Relaxed structures from a DFT study of these cases:
- an O vacancy near the interface of amorphous Al2O3 on amorphous InGaZnO4
- an O vacancy with added F near the interface of amorphous Al2O3 on amorphous InGaZnO4

They can include metastable forms and reference structures, such as a clean host or a free molecule. Learned potentials proposed many of the starting structures, and made any amorphous part.

A periodic cell (Al52FGa20In20O157Zn20, charge +1), relaxed in r2SCAN:
270
Lattice="11 0 0 0 11 0 0 0 25.6374" pbc="T T T"
O 7.599 9.513 0.248
O 0.296 9.941 0.243
Ga 8.287 3.758 0.32
In 2.578 3.973 0.49
Zn 6.899 0.282 0.602
O 5.721 7.191 0.641
Zn 3.604 0.54 0.687
Ga 5.704 5.315 1.107
O 8.98 5.336 1.073
In 3.596 7.528 1.072
O 1.408 7.727 1.121
In 9.43 9.107 1.11
O 5.898 3.263 1.184
In 10.961 6.159 1.158
O 3.847 5.409 1.32
O 3.372 9.771 1.543
O 3.111 2.225 1.601
O 9.059 2.666 1.625
Zn 10.959 2.903 1.647
O 0.421 0.988 1.763
Zn 1.501 9.643 1.837
O 5.693 0.311 2.174
O 0.928 4.473 2.163
Ga 5.82 2.091 2.551
O 9.686 7.522 2.565
O 8.868 10.532 2.615
O 6.427 5.571 2.897
Zn 8.48 5.775 2.938
O 4.385 7.715 3.092
Ga 10.444 0.305 3.151
Ga 2.897 2.003 3.389
In 4.411 9.895 3.394
Zn 8.825 2.812 3.537
O 0.468 9.71 3.51
O 1.118 6.713 3.701
O 7.149 1.951 3.838
O 4.634 2.669 3.876
Ga 1.382 4.857 3.933
Zn 5.053 4.673 4.03
Ga 10.797 7.964 3.994
O 2.988 0.318 4.06
Zn 2.939 7.123 4.246
O 1.688 2.969 4.327
O 9.294 4.509 4.254
In 6.108 7.338 4.33
O 6.159 9.414 4.398
In 7.592 10.894 4.361
O 10.076 1.439 4.542
O 3.243 5.182 4.541
Zn 1.723 10.172 4.986
O 7.987 6.93 5.092
O 3.062 8.809 5.154
Ga 5.743 2.319 5.492
Zn 0.07 2.866 5.579
O 6.207 4.127 5.564
O 0.818 4.806 5.811
O 10.761 8.088 5.807
O 8.881 10.082 5.806
In 8.245 4.982 5.966
O 6.665 0.858 6.072
O 5.182 6.769 6.185
In 2.778 3.921 6.253
O 4.118 2.201 6.514
Zn 0.338 6.421 6.681
In 8.77 8.188 6.741
O 0.972 10.666 6.713
In 9.915 0.473 6.923
In 3.944 8.217 6.942
Zn 2.732 0.833 7.088
O 1.448 2.454 7.104
O 9.676 2.599 7.083
O 9.482 6.199 7.38
O 4.221 10.328 7.382
Zn 5.606 5.314 7.488
O 1.838 7.492 7.58
Ga 0.88 9.095 7.729
O 7.431 4.479 7.842
In 6.384 10.769 7.813
O 3.91 4.419 7.931
O 7.079 8.734 7.965
O 8.372 0.395 8.433
Ga 4.353 2.671 8.448
In 7.999 2.571 8.519
O 10.203 8.87 8.486
O 6.012 1.863 8.622
In 0.215 3.027 8.691
Zn 8.623 5.521 9.028
O 3.236 1.208 9.099
O 4.212 8.192 9.054
O 10.858 0.981 9.191
O 1.954 9.666 9.234
Ga 3.834 10.091 9.238
O 5.913 5.878 9.486
Zn 2.298 7.461 9.552
O 9.475 3.807 9.665
In 6.289 7.902 9.687
Zn 1.522 0.426 9.895
O 5.543 10.434 9.974
Ga 10.112 7.98 10.12
O 1.494 3.699 10.157
O 8.558 6.956 10.348
In 9.299 0.268 10.379
O 4.54 3.302 10.36
O 0.592 7 10.546
Zn 5.929 1.49 10.589
O 7.882 1.789 10.686
Ga 4.779 5.124 10.694
O 3.137 6.212 10.798
Ga 2.886 2.756 11.055
O 9.758 9.471 11.296
O 2.095 1.169 11.563
In 9.124 3.168 11.684
In 1.319 5.234 11.666
O 5.721 8.164 11.734
O 3.266 9.235 11.67
Zn 5.002 10.205 11.96
Ga 4.007 7.318 12.085
O 5.021 1.145 12.243
Zn 8.645 6.1 12.188
O 10.182 1.335 12.301
O 5.027 5.731 12.442
O 2.744 3.831 12.522
O 7.71 4.468 12.477
O 10.378 4.713 12.485
Ga 0.989 1.323 12.967
Ga 2.054 9.185 13.044
Ga 9.666 9.086 13.115
O 8.334 7.782 13.191
Ga 6.558 8.139 13.409
O 0.346 8.304 13.412
O 2.89 7.555 13.555
Ga 5.836 1.692 13.748
Zn 4.136 4.463 13.698
O 6.139 9.942 13.678
O 7.641 2.005 13.808
O 1.515 10.755 13.892
O 1.281 5.411 14.034
O 0.547 2.555 14.248
Al 7.387 3.96 14.151
O 5.649 3.425 14.327
Al 10.711 4.481 14.316
In 9.494 1.447 14.516
O 9.523 10.321 14.461
Al 0.583 6.98 14.553
O 9.15 3.676 14.884
O 10.026 6.216 14.886
O 5.446 7.766 14.9
O 7.171 5.593 15.038
F 5.011 0.679 15.141
Al 5.137 9.874 15.114
O 3.391 9.449 15.154
Al 3.471 7.563 15.303
O 3.967 5.777 15.351
O 2.826 3.536 15.729
Al 2.111 5.194 15.739
Al 1.998 10.491 15.671
Al 8.567 6.4 15.915
O 1.756 7.03 15.876
Al 1.221 2.559 16.027
Al 5.699 6.157 15.981
O 0.394 4.256 16.143
O 8.73 8.189 16.198
Al 9.682 9.713 16.153
O 2.167 1.089 16.26
O 0.466 9.764 16.364
O 10.416 1.842 16.482
Al 9.637 3.503 16.727
O 5.659 9.637 16.774
O 8.248 10.536 16.86
Al 3.954 3.791 17.081
O 5.545 4.618 17.103
O 8.725 5.064 17.146
Al 7.281 8.904 17.121
O 7.862 2.647 17.184
O 6.807 6.977 17.226
O 3.913 7.641 17.214
O 2.804 10.196 17.615
Al 7.169 4.195 17.673
O 2.595 5.114 17.692
Al 7.882 0.995 17.837
Al 4.27 9.259 17.826
O 4.177 2.325 18.005
O 1.452 2.636 18.02
Al 2.606 1.128 18.102
Al 1.001 9.626 18.104
Al 2.701 6.853 18.25
O 10.195 3.511 18.517
O 1.389 7.974 18.53
O 6.374 0.574 18.646
Al 1.09 4.324 18.589
Al 10.849 1.821 18.725
O 0.109 5.777 18.748
O 10.241 9.19 18.666
O 0.923 0.273 18.808
O 9.305 0.898 18.9
O 7.148 8.806 18.876
Al 7.254 6.981 19.046
Al 9.412 5.079 19.206
Al 10.71 7.479 19.241
O 7.462 4.767 19.31
O 8.977 6.855 19.276
Al 5.083 1.625 19.454
O 4.635 9.336 19.597
O 3.375 0.891 19.787
Al 9.436 10.347 19.755
O 3.461 6.741 19.856
Al 6.404 10.109 19.915
O 5.994 6.508 20.226
O 1.865 4.296 20.279
O 6.003 2.874 20.428
O 0.48 1.954 20.462
Al 0.987 0.226 20.734
Al 6.182 4.718 20.746
Al 4.867 7.811 20.73
O 7.981 10.461 20.691
O 2.093 9.791 20.81
O 5.521 0.446 20.908
O 9.796 4.765 20.927
Al 3.774 10.521 20.923
Al 2.948 5.526 21.015
O 0.137 7.482 20.964
O 10.479 10.387 21.122
Al 1.324 3.062 21.47
O 6.221 8.867 21.478
O 4.393 4.648 21.572
Al 6.61 1.729 21.817
Al 0.07 5.825 21.827
Al 1.671 8.208 21.762
O 3.628 8.259 21.976
O 1.848 6.313 22.141
O 8.278 2.401 22.243
Al 7.592 9.698 22.23
O 7.207 4.943 22.262
Al 8.88 4.247 22.381
O 1.037 0.507 22.537
O 2.731 2.512 22.463
O 0.462 4.027 22.634
O 3.852 10.952 22.743
Al 4.165 3.466 22.895
Al 10.631 10.286 22.907
O 9.073 9.124 23.025
O 6.964 0.175 23.064
O 5.638 2.518 23.1
O 9.793 5.991 23.085
Al 2.495 0.919 23.319
O 0.779 8.88 23.268
O 5.044 6.467 23.545
Al 4.158 7.93 23.62
Al 6.596 5.797 23.708
Al 5.325 10.856 23.734
Al 9.287 7.503 23.787
Al 8.721 1.772 23.864
O 10.016 0.576 24.186
O 9.325 3.585 24.193
O 7.588 7.205 24.202
Al 0.108 3.963 24.334
O 5.372 9.151 24.256
O 4.062 3.55 24.664
O 2.84 8.054 24.744
O 2.171 0.58 24.976
Al 5.723 2.722 24.996
Al 1.061 8.414 25.014
O 6.692 4.627 25.075
O 5.177 0.891 25.163
O 7.512 1.996 25.167
O 1.007 5.182 25.203
O 10.275 7.698 25.248
Al 6.576 8.258 25.223
O 0.581 2.606 25.354
Al 0.469 0.774 25.525

A periodic cell (Al52FGa20In20O157Zn20, charge +1), relaxed in r2SCAN:
270
Lattice="11 0 0 0 11 0 0 0 25.6374" pbc="T T T"
O 7.579 9.488 0.218
O 0.281 9.92 0.242
Ga 8.3 3.759 0.317
In 2.575 3.95 0.499
Zn 6.952 0.26 0.679
Zn 3.555 0.538 0.678
O 5.704 7.19 0.654
Ga 5.694 5.304 1.079
O 8.97 5.334 1.099
In 3.577 7.515 1.079
O 1.392 7.723 1.137
In 9.413 9.09 1.054
O 5.851 3.232 1.173
In 10.951 6.146 1.176
O 3.84 5.388 1.32
O 3.087 2.2 1.641
O 9.084 2.664 1.607
Zn 10.987 2.894 1.642
O 3.342 9.813 1.596
O 0.412 0.972 1.746
Zn 1.464 9.643 1.848
O 0.931 4.47 2.183
O 5.822 0.284 2.346
O 9.635 7.548 2.54
O 8.792 10.604 2.46
Ga 5.789 2.117 2.568
O 6.388 5.557 2.869
Zn 8.442 5.816 2.955
Ga 10.365 0.306 3.087
O 4.289 7.698 3.092
Ga 2.835 2.019 3.436
Zn 8.843 2.88 3.505
O 0.391 9.728 3.501
In 4.267 9.878 3.491
O 1.031 6.711 3.712
O 7.151 2.091 3.819
O 4.586 2.683 3.886
Zn 4.973 4.694 3.968
Ga 1.325 4.868 3.976
Ga 10.721 7.984 3.981
In 7.369 10.916 4.116
O 2.902 0.358 4.167
O 9.345 4.55 4.261
Zn 2.854 7.118 4.257
In 6.022 7.319 4.294
O 1.627 3.001 4.365
O 10.093 1.464 4.491
O 6.017 9.386 4.47
O 3.192 5.19 4.569
O 7.92 6.894 5.001
Zn 1.59 10.19 5.037
O 2.938 8.826 5.13
Ga 5.709 2.418 5.49
O 6.156 4.229 5.53
O 8.744 10.052 5.482
Zn 0.109 2.942 5.654
O 10.645 8.123 5.786
O 6.588 0.891 5.931
O 0.833 4.894 5.903
In 8.255 4.986 5.958
O 5.058 6.819 6.134
In 2.78 4.038 6.377
In 9.748 0.535 6.48
O 4.131 2.321 6.577
In 8.649 8.227 6.59
Zn 0.265 6.518 6.735
O 0.804 10.739 6.732
In 3.847 8.267 6.93
O 9.715 2.615 7.036
Zn 2.729 0.918 7.076
O 1.484 2.509 7.172
O 4.136 10.378 7.3
Zn 5.629 5.372 7.365
O 9.38 6.294 7.393
O 1.72 7.659 7.615
In 6.332 10.796 7.634
O 7.409 4.419 7.793
O 7.026 8.8 7.806
Ga 0.782 9.269 7.879
O 3.978 4.496 8.039
O 8.41 0.404 8.147
In 8.065 2.543 8.497
Ga 4.386 2.696 8.536
O 6.053 1.855 8.609
O 10.093 9.038 8.637
In 0.228 3.04 8.779
Zn 8.507 5.51 9.022
O 4.168 8.3 9.041
O 3.307 1.153 9.105
Ga 3.84 10.198 9.197
O 5.919 6.082 9.278
O 1.926 9.755 9.328
O 10.904 1.14 9.596
O 9.416 3.801 9.639
Zn 2.233 7.588 9.58
In 6.279 8.116 9.641
O 5.654 10.353 9.831
O 1.67 3.886 10.002
In 9.328 10.909 9.989
Zn 1.617 0.51 10.089
Ga 9.966 7.888 10.145
O 8.299 7.042 10.25
Ga 4.676 5.251 10.329
O 4.533 3.384 10.378
O 0.475 6.921 10.392
Zn 6.087 1.225 10.476
O 8.027 1.496 10.603
O 3.188 6.377 10.757
Ga 2.86 2.987 11.167
O 9.717 9.356 11.312
In 1.209 5.321 11.595
O 2.173 1.376 11.684
In 9.215 2.85 11.67
O 3.36 9.316 11.791
O 5.417 5.881 12.032
Zn 7.516 6.234 11.975
Ga 4.202 7.463 11.973
O 5.879 8.445 11.973
O 5.162 1.165 12.168
O 10.942 3.701 12.26
Zn 5 10.262 12.272
O 8.042 4.455 12.407
O 2.834 4.202 12.526
O 10.11 1.075 12.758
Ga 0.938 1.258 13.022
Ga 9.781 8.931 13.11
O 8.292 7.726 13.234
Ga 2.284 9.119 13.303
Ga 6.013 2.06 13.42
Zn 4.332 4.867 13.446
O 0.538 8.282 13.406
O 3.242 7.347 13.51
O 0.623 5.606 13.653
O 7.771 2.135 13.827
Ga 6.68 8.432 13.756
O 1.534 10.75 13.902
Al 0.064 3.994 14.047
O 6.246 10.214 14.043
O 5.815 3.725 14.067
Al 7.75 4.024 14.093
O 0.98 2.503 14.331
Al 0.657 6.995 14.636
O 9.482 9.927 14.611
In 9.37 1.056 14.786
O 9.437 3.795 14.837
O 7.44 5.559 15.034
O 3.143 9.251 15.084
O 5.744 7.622 15.229
O 4.132 5.702 15.336
Al 3.645 7.523 15.319
F 5.308 1.405 15.451
O 10.213 7.239 15.6
Al 1.969 10.445 15.64
O 1.976 6.803 15.749
Al 6.265 10.856 15.664
O 3.064 3.424 15.805
Al 5.823 5.746 15.849
Al 8.648 6.494 16.02
Al 1.401 2.518 16.078
O 0.665 4.27 16.079
Al 2.421 5.074 16.072
Al 9.851 8.972 16.083
O 7.835 0.35 16.22
O 2.284 1.013 16.293
O 8.192 8.249 16.352
O 0.49 9.675 16.364
O 10.544 1.877 16.471
Al 4.556 2.89 16.485
Al 9.832 3.587 16.666
O 5.756 4.137 16.788
O 5.546 9.755 16.796
Al 6.532 8.219 16.956
O 8.071 2.823 17.235
O 8.937 5.158 17.174
O 3.977 7.668 17.29
O 6.66 6.402 17.377
Al 7.304 4.349 17.629
O 2.747 10.172 17.684
Al 7.907 1.172 17.792
O 2.538 5.213 17.844
O 4.319 1.952 17.915
Al 4.201 9.312 17.858
Al 2.64 1.055 18.144
O 1.553 2.59 18.051
Al 1.002 9.594 18.079
Al 2.748 6.879 18.338
O 10.324 3.52 18.494
O 10.194 9.104 18.535
O 6.489 0.54 18.639
Al 1.168 4.314 18.645
O 1.391 7.959 18.559
Al 10.896 1.799 18.652
O 6.764 8.512 18.722
O 0.889 0.219 18.823
O 9.335 0.819 18.756
O 0.132 5.757 18.876
Al 9.475 5.058 19.226
Al 7.224 6.798 19.169
O 7.49 4.758 19.336
O 8.961 6.846 19.334
Al 10.713 7.447 19.273
Al 5.135 1.521 19.478
O 4.562 9.35 19.634
Al 9.483 10.301 19.655
Al 6.389 9.974 19.808
O 3.363 0.898 19.868
O 3.47 6.743 19.948
O 1.886 4.253 20.345
O 0.459 1.928 20.444
O 6.007 2.811 20.449
O 5.96 6.396 20.353
O 8.001 10.189 20.518
Al 0.978 0.209 20.723
Al 6.162 4.631 20.799
Al 4.852 7.768 20.754
O 2.078 9.774 20.844
O 5.578 0.361 20.879
O 9.791 4.715 20.948
O 0.125 7.486 20.999
Al 3.767 10.484 20.951
Al 2.959 5.482 21.067
O 10.455 10.37 21.079
Al 1.304 3.011 21.484
O 6.212 8.787 21.456
O 4.388 4.575 21.632
Al 6.611 1.666 21.828
Al 0.071 5.795 21.826
Al 1.674 8.187 21.779
O 3.621 8.258 22.01
Al 7.598 9.625 22.148
O 1.839 6.292 22.164
O 8.277 2.349 22.254
O 7.2 4.865 22.303
Al 8.885 4.206 22.398
O 1.004 0.484 22.532
O 2.701 2.463 22.495
O 0.451 3.99 22.647
O 3.874 10.945 22.758
Al 4.149 3.379 22.921
Al 10.614 10.251 22.876
O 6.987 0.109 23.01
O 9.069 9.086 22.994
O 5.619 2.412 23.126
O 9.791 5.952 23.09
Al 2.475 0.864 23.311
O 0.775 8.87 23.277
O 5.031 6.442 23.589
Al 4.149 7.911 23.64
Al 6.586 5.766 23.713
Al 5.352 10.835 23.75
Al 9.282 7.471 23.771
Al 8.718 1.737 23.879
O 10.007 0.54 24.189
O 9.322 3.553 24.209
O 7.583 7.174 24.196
Al 0.108 3.945 24.342
O 5.363 9.127 24.251
O 4.062 3.484 24.687
O 2.831 8.049 24.768
O 2.152 0.537 24.969
Al 5.719 2.655 25.022
Al 1.049 8.401 25.017
O 6.698 4.613 25.097
O 5.201 0.82 25.232
O 7.509 1.961 25.181
O 1 5.161 25.223
O 10.272 7.67 25.233
Al 6.562 8.229 25.207
O 0.593 2.583 25.35
Al 0.449 0.75 25.51

A periodic cell (Al52FGa20In20O157Zn20, charge +1), relaxed in HSE06:
270
Lattice="11 0 0 0 11 0 0 0 25.6374" pbc="T T T"
O 7.592 9.503 0.246
O 0.271 9.931 0.225
Ga 8.287 3.763 0.297
In 2.588 3.979 0.487
Zn 6.863 0.268 0.563
O 5.704 7.201 0.615
Zn 3.605 0.55 0.674
O 8.992 5.338 1.037
Ga 5.692 5.328 1.093
In 10.965 6.149 1.135
In 3.591 7.543 1.055
O 1.402 7.719 1.098
In 9.417 9.094 1.103
O 5.887 3.268 1.175
O 3.839 5.428 1.294
O 3.357 9.768 1.53
O 3.082 2.235 1.598
O 9.047 2.695 1.619
Zn 10.955 2.894 1.616
O 0.4 0.973 1.731
Zn 1.486 9.647 1.809
O 5.627 0.336 2.107
O 0.91 4.471 2.167
Ga 5.822 2.09 2.537
O 9.694 7.513 2.542
O 8.873 10.494 2.64
O 6.409 5.599 2.884
Zn 8.466 5.758 2.889
Ga 10.441 0.301 3.13
O 4.386 7.738 3.079
Ga 2.909 1.998 3.388
In 4.416 9.912 3.357
Zn 8.811 2.804 3.534
O 0.471 9.709 3.496
O 1.13 6.708 3.696
O 7.138 1.91 3.827
O 4.644 2.663 3.867
Ga 1.388 4.852 3.929
Zn 5.06 4.671 4.031
Ga 10.806 7.956 3.964
O 2.993 0.309 4.05
O 9.221 4.524 4.245
Zn 2.95 7.12 4.232
O 1.712 2.966 4.336
In 6.098 7.375 4.323
O 6.172 9.447 4.337
In 7.627 10.893 4.403
O 10.081 1.466 4.486
O 3.245 5.176 4.543
Zn 1.723 10.147 4.974
O 7.947 6.972 5.123
O 3.063 8.794 5.163
Ga 5.747 2.31 5.487
Zn 0.084 2.824 5.587
O 6.205 4.118 5.561
O 0.816 4.795 5.798
O 10.737 8.079 5.77
In 8.212 5.028 5.949
O 8.887 10.108 5.871
O 6.681 0.867 6.094
In 2.775 3.91 6.241
O 5.181 6.784 6.172
O 4.125 2.197 6.507
Zn 0.337 6.428 6.649
In 8.779 8.192 6.744
O 0.988 10.653 6.722
In 3.944 8.216 6.936
In 9.938 0.427 7.035
Zn 2.747 0.832 7.075
O 1.459 2.461 7.118
O 9.707 2.531 7.118
O 9.479 6.212 7.361
O 4.263 10.318 7.361
Zn 5.601 5.307 7.475
O 1.838 7.499 7.583
O 7.453 4.473 7.826
Ga 0.908 9.1 7.759
In 6.411 10.774 7.827
O 3.912 4.4 7.909
O 7.105 8.747 7.994
Ga 4.357 2.663 8.446
O 8.374 0.397 8.496
In 8.014 2.575 8.522
O 10.228 8.874 8.495
O 6.027 1.881 8.637
In 0.228 2.997 8.706
Zn 8.659 5.517 9.009
O 4.218 8.207 9.038
O 3.249 1.183 9.073
O 10.874 0.958 9.235
O 1.986 9.672 9.248
Ga 3.858 10.113 9.2
O 5.899 5.886 9.469
Zn 2.307 7.477 9.56
O 9.491 3.793 9.661
In 6.269 7.901 9.674
Zn 1.558 0.426 9.927
O 5.54 10.445 9.972
Ga 10.116 7.992 10.135
O 1.477 3.714 10.168
In 9.306 0.287 10.433
O 4.51 3.314 10.353
O 8.592 6.936 10.352
Zn 5.95 1.498 10.597
O 0.6 7.021 10.566
O 7.904 1.808 10.711
Ga 4.768 5.136 10.68
O 3.14 6.228 10.802
Ga 2.869 2.804 11.078
O 9.755 9.477 11.321
O 2.102 1.212 11.585
In 9.151 3.186 11.687
In 1.312 5.261 11.669
O 5.731 8.16 11.723
O 3.271 9.22 11.725
Zn 4.998 10.209 11.957
Ga 4.01 7.324 12.095
Zn 8.642 6.103 12.196
O 5.058 1.146 12.252
O 10.19 1.35 12.323
O 5.038 5.74 12.421
O 2.743 3.891 12.524
O 7.739 4.456 12.501
O 10.398 4.713 12.5
Ga 0.996 1.316 12.994
Ga 9.674 9.08 13.141
Ga 2.074 9.168 13.104
O 8.333 7.787 13.198
Ga 6.556 8.138 13.403
O 0.353 8.303 13.454
O 2.897 7.524 13.576
Zn 4.16 4.488 13.695
O 6.125 9.927 13.679
Ga 5.845 1.688 13.767
O 7.645 1.996 13.867
O 1.525 10.753 13.912
O 1.274 5.411 14.064
Al 7.4 3.945 14.168
O 0.55 2.546 14.269
O 5.657 3.425 14.317
Al 10.712 4.484 14.337
In 9.503 1.45 14.537
O 9.527 10.325 14.481
Al 0.582 6.973 14.589
O 9.161 3.673 14.9
O 10.024 6.215 14.915
O 5.45 7.752 14.899
F 5.011 0.658 15.138
O 7.178 5.575 15.057
Al 5.133 9.851 15.115
O 3.384 9.434 15.153
Al 3.476 7.544 15.319
O 3.975 5.765 15.368
O 2.821 3.532 15.747
Al 2.002 10.488 15.698
Al 2.109 5.185 15.755
Al 8.56 6.397 15.939
O 1.764 7.019 15.903
Al 1.219 2.559 16.046
Al 5.705 6.143 15.988
O 0.395 4.253 16.165
O 8.725 8.19 16.207
Al 9.68 9.711 16.173
O 2.164 1.09 16.276
O 0.464 9.763 16.375
O 10.413 1.842 16.495
Al 9.64 3.501 16.742
O 5.657 9.625 16.773
O 8.247 10.528 16.882
Al 3.949 3.793 17.094
O 5.546 4.608 17.112
Al 7.279 8.897 17.131
O 7.866 2.648 17.203
O 8.73 5.059 17.164
O 6.818 6.961 17.224
O 3.914 7.637 17.22
O 2.8 10.189 17.606
Al 7.171 4.196 17.68
O 2.594 5.111 17.702
Al 7.885 0.995 17.849
Al 4.268 9.254 17.826
O 4.17 2.327 18.015
O 1.45 2.635 18.029
Al 2.604 1.131 18.108
Al 1 9.624 18.111
Al 2.692 6.852 18.246
O 10.201 3.512 18.528
O 1.385 7.974 18.535
O 6.373 0.573 18.647
Al 1.081 4.323 18.589
Al 10.853 1.821 18.729
O 10.241 9.189 18.665
O 0.924 0.271 18.811
O 0.106 5.779 18.751
O 9.31 0.901 18.904
O 7.121 8.787 18.877
Al 7.249 6.964 19.05
Al 9.412 5.085 19.202
Al 10.707 7.478 19.243
O 7.451 4.785 19.311
O 8.976 6.858 19.27
Al 5.082 1.621 19.453
O 4.625 9.338 19.595
Al 9.442 10.349 19.75
O 3.379 0.881 19.78
O 3.458 6.741 19.851
Al 6.398 10.105 19.911
O 5.987 6.509 20.234
O 1.859 4.299 20.278
O 5.997 2.88 20.421
O 0.488 1.95 20.464
Al 0.983 0.223 20.736
Al 4.862 7.813 20.726
O 7.982 10.446 20.671
Al 6.173 4.721 20.751
O 2.085 9.79 20.805
O 5.523 0.451 20.904
O 9.788 4.769 20.923
Al 3.766 10.512 20.914
Al 2.942 5.53 21.009
O 0.13 7.481 20.962
O 10.474 10.388 21.119
Al 1.323 3.066 21.465
O 6.209 8.88 21.471
O 4.38 4.647 21.573
Al 6.605 1.742 21.806
Al 0.065 5.824 21.818
Al 1.662 8.206 21.756
O 3.62 8.263 21.966
O 1.84 6.317 22.13
O 8.269 2.409 22.231
Al 7.589 9.702 22.215
O 7.199 4.945 22.262
Al 8.874 4.257 22.376
O 1.03 0.5 22.535
O 2.721 2.51 22.465
O 0.458 4.032 22.623
O 3.843 10.955 22.724
Al 4.157 3.462 22.89
Al 10.622 10.282 22.901
O 6.969 0.183 23.047
O 9.063 9.12 23.012
O 5.631 2.521 23.089
O 9.788 5.991 23.074
Al 2.486 0.913 23.312
O 0.767 8.875 23.258
O 5.048 6.489 23.528
Al 4.154 7.944 23.609
Al 6.589 5.804 23.703
Al 5.323 10.868 23.697
Al 8.709 1.773 23.846
Al 9.284 7.503 23.775
O 9.999 0.572 24.163
O 9.32 3.586 24.175
O 7.585 7.207 24.19
O 5.372 9.166 24.235
Al 0.104 3.949 24.32
O 4.06 3.553 24.655
O 2.836 8.062 24.733
O 2.163 0.572 24.966
Al 5.721 2.727 24.985
Al 1.051 8.413 25.002
O 5.168 0.898 25.125
O 6.685 4.638 25.074
O 7.505 2.005 25.151
O 1.01 5.147 25.205
O 10.269 7.693 25.235
Al 6.568 8.26 25.199
O 0.558 2.587 25.328
Al 0.456 0.763 25.501
